Relaxed structures from a DFT study of CH3F adsorbed on hydroxylated α-Al2O3(0001), with 15.3 bridging OH per nm²

They can include metastable forms and reference structures, such as a clean host or a free molecule. Learned potentials proposed many of the starting structures, and made any amorphous part.

The free adsorbate (1 C, 1 F and 3 H atoms), relaxed in r2SCAN+rVV10:
5
pbc="F F F"
C -0.007 0.024 -0.062
H -0.754 -0.577 -0.583
H 0.953 -0.043 -0.575
H -0.333 1.063 -0.006
F 0.14 -0.468 1.226

A slab (49 Al, 1 C, 1 F, 24 H and 84 O atoms), relaxed in r2SCAN+rVV10 with the first 35 atoms held:
159
Lattice="12.5758 0 0 -6.2879 10.891 0 0 0 24" pbc="T T F"
Al 0.001 0 5
Al 8.085 1.556 5
Al 3.594 3.112 5
Al -0.897 4.668 5
Al 7.187 6.224 5
Al 2.696 7.78 5
Al -1.796 9.335 5
O 11.002 0.59 5.137
O 1.299 1.069 5.137
O 3.871 1.453 5.137
O 6.511 2.146 5.137
O 9.383 2.625 5.137
O -0.621 3.009 5.137
O 2.019 3.702 5.137
O 4.892 4.181 5.137
O 7.464 4.565 5.137
O -2.472 5.258 5.137
O 0.401 5.737 5.137
O 2.972 6.121 5.137
O 5.612 6.814 5.137
O -4.091 7.293 5.137
O -1.519 7.677 5.137
O 1.121 8.369 5.137
O 3.994 8.848 5.137
O 6.565 9.233 5.137
O -3.37 9.925 5.137
O -0.498 10.404 5.137
O 2.074 10.789 5.137
Al 5.391 1.038 6.002
Al 0.899 2.594 6.002
Al 8.984 4.149 6.002
Al 4.492 5.705 6.002
Al 0.001 7.261 6.002
Al -4.49 8.817 6.002
Al 3.594 10.373 6.002
Al 2.696 0.519 6.28
Al 10.78 2.075 6.281
Al 6.289 3.631 6.28
Al 1.797 5.187 6.281
Al -2.694 6.743 6.28
Al 5.39 8.298 6.281
Al 0.899 9.854 6.28
O 4.276 0.066 7.281
O 6.789 0.559 7.278
O 9.598 0.933 7.279
O -0.216 1.621 7.281
O 2.298 2.115 7.279
O 5.107 2.489 7.278
O 7.869 3.177 7.28
O 10.382 3.671 7.277
O 0.615 4.044 7.279
O 3.376 4.733 7.281
O 5.89 5.227 7.278
O 8.699 5.601 7.278
O -1.115 6.289 7.279
O 1.399 6.783 7.277
O 4.207 7.156 7.28
O 6.97 7.845 7.281
O -3.093 8.339 7.278
O -0.283 8.713 7.278
O 2.479 9.401 7.28
O 4.992 9.894 7.279
O -4.774 10.268 7.279
Al 3.595 3.111 8.15
Al -0.896 4.667 8.15
Al 8.087 1.554 8.15
Al 7.187 6.222 8.15
Al 2.695 7.778 8.153
Al -1.795 9.333 8.15
Al -6.287 10.89 8.151
Al 5.389 1.038 8.61
Al 0.895 2.595 8.612
Al 8.981 4.15 8.61
Al 4.487 5.707 8.612
Al -0.001 7.261 8.611
Al -4.494 8.818 8.611
Al 3.592 10.372 8.612
O 8.361 0.12 9.464
O 11.187 0.478 9.47
O 1.113 0.966 9.467
O 3.87 1.677 9.463
O 6.696 2.033 9.467
O 9.197 2.52 9.466
O -0.623 3.231 9.463
O 2.201 3.588 9.475
O 4.707 4.075 9.464
O 7.462 4.789 9.462
O -2.289 5.145 9.465
O 0.212 5.631 9.461
O 2.968 6.343 9.466
O 5.796 6.701 9.469
O 8.298 7.188 9.466
O -1.522 7.901 9.461
O 1.305 8.258 9.466
O 3.807 8.743 9.468
O 6.564 9.457 9.464
O -3.187 9.814 9.468
O -0.684 10.3 9.466
Al 2.697 0.518 10.381
Al 10.78 2.074 10.388
Al 6.292 3.63 10.381
Al 1.792 5.184 10.397
Al -2.693 6.74 10.384
Al 5.391 8.298 10.388
Al 0.9 9.851 10.386
Al 12.555 0.022 10.723
Al 8.063 1.575 10.721
Al 3.575 3.133 10.718
Al -0.92 4.686 10.718
Al 7.165 6.245 10.722
Al 2.672 7.795 10.727
Al -1.819 9.354 10.722
O 6.939 0.443 11.61
H 4.832 0.594 11.642
O 9.604 1.099 11.568
O -0.422 1.543 11.632
O 2.461 1.998 11.622
O 5.118 2.654 11.565
O 7.663 3.097 11.628
O -2.048 3.555 11.607
H 8.418 3.71 11.648
O 0.613 4.223 11.583
O 3.18 4.656 11.622
O 6.043 5.109 11.611
H 3.923 5.283 11.638
O 8.706 5.766 11.566
O -1.323 6.21 11.622
O 1.538 6.669 11.6
H -0.566 6.821 11.642
O 4.216 7.321 11.567
O 6.765 7.766 11.629
O -2.943 8.222 11.61
H 7.519 8.379 11.649
O -0.277 8.88 11.565
O 2.272 9.319 11.629
O 5.143 9.78 11.612
O -4.766 10.438 11.567
O -2.216 10.878 11.628
H 0.325 2.167 11.659
H 3.026 9.933 11.65
H 7.339 0.151 12.433
H 2.898 1.669 12.412
H -1.649 3.28 12.436
H 6.453 4.82 12.43
H -2.541 7.931 12.433
H 5.54 9.489 12.436
H 9.772 1.363 12.472
H 5.309 2.905 12.467
H 0.724 4.566 12.473
H 8.879 6.023 12.471
H 1.837 6.404 12.473
H 4.378 7.57 12.476
H -0.105 9.124 12.474
H -4.601 10.7 12.472
H 2.863 3.864 13.774
F 1.338 5.088 14.264
H 1.482 3.101 14.631
C 2.135 3.972 14.577
H 2.607 4.163 15.54

A slab (49 Al, 1 C, 1 F, 24 H and 84 O atoms), relaxed in r2SCAN+rVV10 with the first 35 atoms held:
159
Lattice="12.5758 0 0 -6.2879 10.891 0 0 0 24" pbc="T T F"
Al 0.001 0 5
Al 8.085 1.556 5
Al 3.594 3.112 5
Al -0.897 4.668 5
Al 7.187 6.224 5
Al 2.696 7.78 5
Al -1.796 9.335 5
O 11.002 0.59 5.137
O 1.299 1.069 5.137
O 3.871 1.453 5.137
O 6.511 2.146 5.137
O 9.383 2.625 5.137
O -0.621 3.009 5.137
O 2.019 3.702 5.137
O 4.892 4.181 5.137
O 7.464 4.565 5.137
O -2.472 5.258 5.137
O 0.401 5.737 5.137
O 2.972 6.121 5.137
O 5.612 6.814 5.137
O -4.091 7.293 5.137
O -1.519 7.677 5.137
O 1.121 8.369 5.137
O 3.994 8.848 5.137
O 6.565 9.233 5.137
O -3.37 9.925 5.137
O -0.498 10.404 5.137
O 2.074 10.789 5.137
Al 5.391 1.038 6.002
Al 0.899 2.594 6.002
Al 8.984 4.149 6.002
Al 4.492 5.705 6.002
Al 0.001 7.261 6.002
Al -4.49 8.817 6.002
Al 3.594 10.373 6.002
Al 2.696 0.519 6.281
Al 10.78 2.075 6.281
Al 6.289 3.631 6.281
Al 1.797 5.187 6.281
Al -2.694 6.743 6.28
Al 5.39 8.298 6.281
Al 0.899 9.854 6.281
O 4.275 0.066 7.281
O 6.789 0.559 7.278
O 9.598 0.933 7.279
O -0.216 1.621 7.281
O 2.298 2.115 7.279
O 5.107 2.489 7.278
O 7.869 3.177 7.28
O 10.382 3.671 7.277
O 0.615 4.044 7.279
O 3.376 4.733 7.281
O 5.89 5.227 7.278
O 8.699 5.601 7.278
O -1.115 6.289 7.279
O 1.399 6.783 7.277
O 4.207 7.156 7.28
O 6.97 7.845 7.281
O -3.093 8.339 7.278
O -0.283 8.713 7.278
O 2.479 9.401 7.28
O 4.992 9.894 7.279
O -4.775 10.268 7.279
Al 3.595 3.111 8.15
Al -0.896 4.668 8.149
Al 0.001 -0.001 8.151
Al 8.087 1.554 8.15
Al 7.187 6.222 8.15
Al 2.695 7.778 8.153
Al -1.795 9.333 8.15
Al 5.388 1.038 8.61
Al 0.895 2.595 8.612
Al 8.981 4.149 8.61
Al 4.487 5.707 8.612
Al -0.002 7.261 8.611
Al -4.494 8.818 8.611
Al 3.591 10.372 8.612
O 8.361 0.12 9.464
O 11.186 0.478 9.469
O 1.113 0.966 9.467
O 3.87 1.677 9.463
O 6.696 2.033 9.467
O 9.197 2.52 9.466
O -0.623 3.231 9.464
O 2.2 3.587 9.476
O 4.706 4.075 9.464
O 7.463 4.788 9.462
O -2.289 5.145 9.464
O 0.212 5.631 9.46
O 2.967 6.343 9.466
O 5.796 6.701 9.469
O 8.298 7.188 9.466
O -1.522 7.901 9.462
O 1.305 8.258 9.465
O 3.807 8.743 9.468
O 6.564 9.457 9.464
O -3.187 9.814 9.467
O -0.685 10.3 9.466
Al 2.696 0.518 10.38
Al 10.78 2.074 10.388
Al 6.292 3.63 10.381
Al 1.791 5.184 10.398
Al -2.693 6.74 10.384
Al 5.39 8.297 10.387
Al 0.9 9.851 10.386
Al 12.554 0.022 10.723
Al 8.063 1.574 10.721
Al 3.575 3.133 10.719
Al -0.92 4.686 10.718
Al 7.165 6.245 10.722
Al 2.672 7.795 10.727
Al -1.819 9.354 10.722
O 6.939 0.442 11.611
H 4.83 0.595 11.64
O 9.604 1.098 11.568
O -0.422 1.543 11.631
O 2.46 1.998 11.624
O 5.117 2.653 11.564
O 7.663 3.097 11.628
O -2.048 3.555 11.607
H 8.418 3.709 11.647
O 0.612 4.224 11.586
O 3.178 4.655 11.621
O 6.044 5.109 11.611
H 3.921 5.283 11.643
O 8.706 5.767 11.566
O -1.323 6.209 11.623
O 1.538 6.67 11.598
H -0.567 6.821 11.643
O 4.217 7.321 11.567
O 6.765 7.766 11.629
O -2.943 8.223 11.61
H 7.519 8.379 11.648
O -0.278 8.88 11.566
O 2.272 9.318 11.63
O 5.143 9.779 11.612
O -4.766 10.438 11.567
O -2.217 10.879 11.627
H 0.325 2.165 11.66
H 3.026 9.932 11.651
H 7.341 0.15 12.432
H 2.895 1.664 12.413
H -1.648 3.281 12.435
H 6.454 4.817 12.429
H -2.541 7.931 12.432
H 5.542 9.488 12.435
H 9.772 1.363 12.472
H 5.309 2.904 12.467
H 0.719 4.581 12.472
H 8.879 6.025 12.471
H 1.831 6.408 12.474
H 4.378 7.574 12.475
H -0.106 9.127 12.473
H -4.602 10.702 12.471
H 2.741 3.818 13.718
F 1.36 5.184 14.25
C 2.16 4.082 14.6
H 1.498 3.272 14.902
H 2.799 4.386 15.428

A slab (49 Al, 1 C, 1 F, 24 H and 84 O atoms), relaxed in r2SCAN+rVV10 with the first 35 atoms held:
159
Lattice="12.5758 0 0 -6.2879 10.891 0 0 0 24" pbc="T T F"
Al 0.001 0 5
Al 8.085 1.556 5
Al 3.594 3.112 5
Al -0.897 4.668 5
Al 7.187 6.224 5
Al 2.696 7.78 5
Al -1.796 9.335 5
O 11.002 0.59 5.137
O 1.299 1.069 5.137
O 3.871 1.453 5.137
O 6.511 2.146 5.137
O 9.383 2.625 5.137
O -0.621 3.009 5.137
O 2.019 3.702 5.137
O 4.892 4.181 5.137
O 7.464 4.565 5.137
O -2.472 5.258 5.137
O 0.401 5.737 5.137
O 2.972 6.121 5.137
O 5.612 6.814 5.137
O -4.091 7.293 5.137
O -1.519 7.677 5.137
O 1.121 8.369 5.137
O 3.994 8.848 5.137
O 6.565 9.233 5.137
O -3.37 9.925 5.137
O -0.498 10.404 5.137
O 2.074 10.789 5.137
Al 5.391 1.038 6.002
Al 0.899 2.594 6.002
Al 8.984 4.149 6.002
Al 4.492 5.705 6.002
Al 0.001 7.261 6.002
Al -4.49 8.817 6.002
Al 3.594 10.373 6.002
Al 2.696 0.52 6.281
Al 10.78 2.075 6.28
Al 6.288 3.631 6.281
Al 1.798 5.187 6.281
Al -2.694 6.743 6.281
Al 5.391 8.299 6.281
Al 0.899 9.854 6.28
O 4.274 0.065 7.282
O 6.788 0.559 7.278
O 9.597 0.933 7.278
O -0.217 1.622 7.279
O 2.297 2.115 7.277
O 5.106 2.489 7.28
O 7.868 3.177 7.281
O 10.381 3.671 7.278
O 0.615 4.045 7.278
O 3.378 4.733 7.281
O 5.891 5.227 7.279
O 8.699 5.601 7.279
O -1.114 6.289 7.281
O 1.399 6.782 7.278
O 4.209 7.156 7.279
O 6.97 7.845 7.281
O -3.092 8.339 7.28
O -0.283 8.712 7.279
O 2.479 9.4 7.28
O 4.993 9.894 7.278
O -4.774 10.267 7.279
Al 0.002 0 8.15
Al -0.896 4.665 8.15
Al 8.085 1.554 8.151
Al 3.594 3.11 8.153
Al 7.187 6.222 8.151
Al 2.697 7.778 8.151
Al -1.795 9.334 8.151
Al 5.384 1.04 8.613
Al 0.897 2.593 8.611
Al 8.98 4.149 8.611
Al 4.489 5.705 8.612
Al -0.001 7.261 8.61
Al -4.495 8.819 8.612
Al 3.591 10.373 8.61
O 8.36 0.121 9.462
O 11.184 0.477 9.464
O 1.111 0.963 9.461
O 3.866 1.676 9.465
O 6.694 2.034 9.469
O 9.196 2.521 9.466
O -0.624 3.233 9.461
O 2.204 3.591 9.465
O 4.705 4.076 9.468
O 7.463 4.79 9.464
O -2.289 5.145 9.467
O 0.213 5.632 9.466
O 2.971 6.344 9.464
O 5.797 6.702 9.469
O 8.299 7.19 9.467
O -1.519 7.9 9.463
O 1.305 8.257 9.467
O 3.807 8.743 9.466
O 6.563 9.454 9.465
O -3.191 9.809 9.479
O -0.684 10.299 9.465
Al 2.691 0.517 10.399
Al 10.781 2.072 10.384
Al 6.289 3.63 10.389
Al 1.799 5.183 10.385
Al -2.693 6.741 10.377
Al 5.39 8.297 10.388
Al 0.902 9.854 10.383
Al 12.553 0.018 10.717
Al 8.063 1.578 10.722
Al 3.57 3.128 10.727
Al -0.92 4.685 10.721
Al 7.165 6.246 10.723
Al 2.673 7.798 10.722
Al -1.816 9.358 10.723
O 6.943 0.442 11.613
H 4.816 0.614 11.644
O 9.604 1.099 11.566
O -0.425 1.542 11.622
O 2.437 2.003 11.6
H 0.331 2.154 11.641
O 5.114 2.655 11.568
O 7.663 3.099 11.629
O -2.045 3.555 11.61
O 0.621 4.211 11.564
O 3.169 4.652 11.629
O 6.042 5.112 11.611
H 3.923 5.266 11.65
O 8.709 5.771 11.568
O -1.315 6.21 11.627
O 1.547 6.666 11.609
H -0.551 6.812 11.638
O 4.213 7.321 11.568
O 6.763 7.766 11.632
O -2.919 8.215 11.634
O -0.272 8.879 11.567
O 2.274 9.321 11.628
O 5.137 9.778 11.607
H 3.03 9.932 11.647
O -4.781 10.449 11.591
O -2.215 10.879 11.623
H 8.417 3.712 11.65
H 7.506 8.391 11.663
H 7.358 0.15 12.429
H -1.645 3.265 12.433
H 6.438 4.823 12.437
H 1.944 6.376 12.434
H -2.442 7.859 12.389
H 5.536 9.505 12.436
H 9.777 1.356 12.471
H 2.742 1.736 12.471
H 5.274 2.906 12.477
H 0.796 4.452 12.473
H 8.867 6.046 12.47
H 4.382 7.584 12.472
H -0.094 9.146 12.468
H -4.68 10.827 12.469
H -3.33 9.53 13.72
F 2.335 0.497 14.227
C -3.19 10.247 14.527
H -2.145 10.548 14.583
H -3.542 9.86 15.483

A slab (49 Al, 1 C, 1 F, 24 H and 84 O atoms), relaxed in r2SCAN+rVV10 with the first 35 atoms held:
159
Lattice="12.5758 0 0 -6.2879 10.891 0 0 0 24" pbc="T T F"
Al 0.001 0 5
Al 8.085 1.556 5
Al 3.594 3.112 5
Al -0.897 4.668 5
Al 7.187 6.224 5
Al 2.696 7.78 5
Al -1.796 9.335 5
O 11.002 0.59 5.137
O 1.299 1.069 5.137
O 3.871 1.453 5.137
O 6.511 2.146 5.137
O 9.383 2.625 5.137
O -0.621 3.009 5.137
O 2.019 3.702 5.137
O 4.892 4.181 5.137
O 7.464 4.565 5.137
O -2.472 5.258 5.137
O 0.401 5.737 5.137
O 2.972 6.121 5.137
O 5.612 6.814 5.137
O -4.091 7.293 5.137
O -1.519 7.677 5.137
O 1.121 8.369 5.137
O 3.994 8.848 5.137
O 6.565 9.233 5.137
O -3.37 9.925 5.137
O -0.498 10.404 5.137
O 2.074 10.789 5.137
Al 5.391 1.038 6.002
Al 0.899 2.594 6.002
Al 8.984 4.149 6.002
Al 4.492 5.705 6.002
Al 0.001 7.261 6.002
Al -4.49 8.817 6.002
Al 3.594 10.373 6.002
Al 2.695 0.519 6.281
Al 10.78 2.075 6.281
Al 6.289 3.631 6.281
Al 1.797 5.187 6.281
Al -2.694 6.743 6.281
Al 5.39 8.299 6.281
Al 0.899 9.854 6.28
O 4.275 0.066 7.281
O 6.788 0.559 7.278
O 9.598 0.933 7.278
O -0.216 1.621 7.281
O 2.298 2.115 7.279
O 5.106 2.489 7.279
O 7.869 3.177 7.281
O 10.382 3.671 7.278
O 0.616 4.045 7.279
O 3.377 4.733 7.281
O 5.891 5.227 7.279
O 8.7 5.6 7.279
O -1.114 6.289 7.28
O 1.399 6.782 7.278
O 4.208 7.156 7.279
O 6.969 7.845 7.282
O -3.093 8.338 7.278
O -0.284 8.712 7.278
O 2.478 9.401 7.279
O 4.992 9.895 7.277
O -4.775 10.268 7.28
Al 7.188 6.222 8.15
Al 2.697 7.779 8.15
Al 8.086 1.554 8.15
Al 3.594 3.11 8.151
Al -0.896 4.666 8.151
Al -1.796 9.334 8.15
Al -6.288 10.89 8.153
Al 5.387 1.038 8.611
Al 0.896 2.593 8.612
Al 8.982 4.149 8.61
Al 4.488 5.707 8.612
Al -0.002 7.261 8.61
Al -4.496 8.819 8.613
Al 3.591 10.373 8.611
O 8.359 0.121 9.462
O 11.186 0.479 9.466
O 1.112 0.964 9.468
O 3.869 1.678 9.464
O 6.694 2.034 9.468
O 9.196 2.521 9.466
O -0.622 3.232 9.464
O 2.204 3.59 9.47
O 4.706 4.078 9.467
O 7.463 4.789 9.463
O -2.287 5.145 9.467
O 0.214 5.632 9.466
O 2.97 6.343 9.464
O 5.794 6.699 9.475
O 8.3 7.187 9.464
O -1.52 7.9 9.462
O 1.304 8.257 9.465
O 3.805 8.742 9.461
O 6.561 9.454 9.466
O -3.187 9.813 9.469
O -0.685 10.3 9.466
Al 2.696 0.518 10.388
Al 10.781 2.072 10.386
Al 6.29 3.63 10.381
Al 1.797 5.186 10.388
Al -2.691 6.742 10.382
Al 5.385 8.296 10.397
Al 0.9 9.852 10.384
Al 12.553 0.015 10.727
Al 8.062 1.575 10.722
Al 3.572 3.134 10.724
Al -0.92 4.686 10.722
Al 7.168 6.245 10.719
Al 2.673 7.798 10.718
Al -1.818 9.357 10.722
O 6.938 0.443 11.611
H 4.824 0.6 11.649
O 9.604 1.1 11.566
O -0.423 1.54 11.63
O 2.448 2 11.612
O 5.115 2.658 11.567
O 7.665 3.099 11.628
O -2.044 3.554 11.611
H 8.425 3.706 11.642
O 0.621 4.21 11.569
O 3.172 4.655 11.632
O 6.054 5.109 11.622
O 8.71 5.765 11.565
O -1.32 6.209 11.628
O 1.545 6.667 11.607
H -0.565 6.821 11.648
O 4.205 7.334 11.583
O 6.772 7.767 11.623
O -2.939 8.221 11.611
H 7.516 8.394 11.639
O -0.277 8.878 11.566
O 2.27 9.321 11.622
O 5.131 9.781 11.601
H 3.026 9.933 11.643
O -4.767 10.433 11.567
O -2.218 10.877 11.629
H 0.331 2.153 11.65
H 3.918 5.279 11.658
H 7.34 0.152 12.433
H 2.845 1.71 12.436
H -1.645 3.263 12.433
H 6.492 4.78 12.411
H 1.944 6.393 12.436
H -2.53 7.931 12.43
H 9.776 1.345 12.474
H 5.28 2.92 12.472
H 0.788 4.475 12.473
H 8.902 6.018 12.467
H 4.317 7.678 12.473
H -0.104 9.135 12.471
H 5.435 9.514 12.472
H -4.605 10.682 12.477
H 6.467 6.956 13.796
F 4.924 8.164 14.268
H 5.043 6.159 14.537
C 5.7 7.029 14.565
H 6.121 7.167 15.559
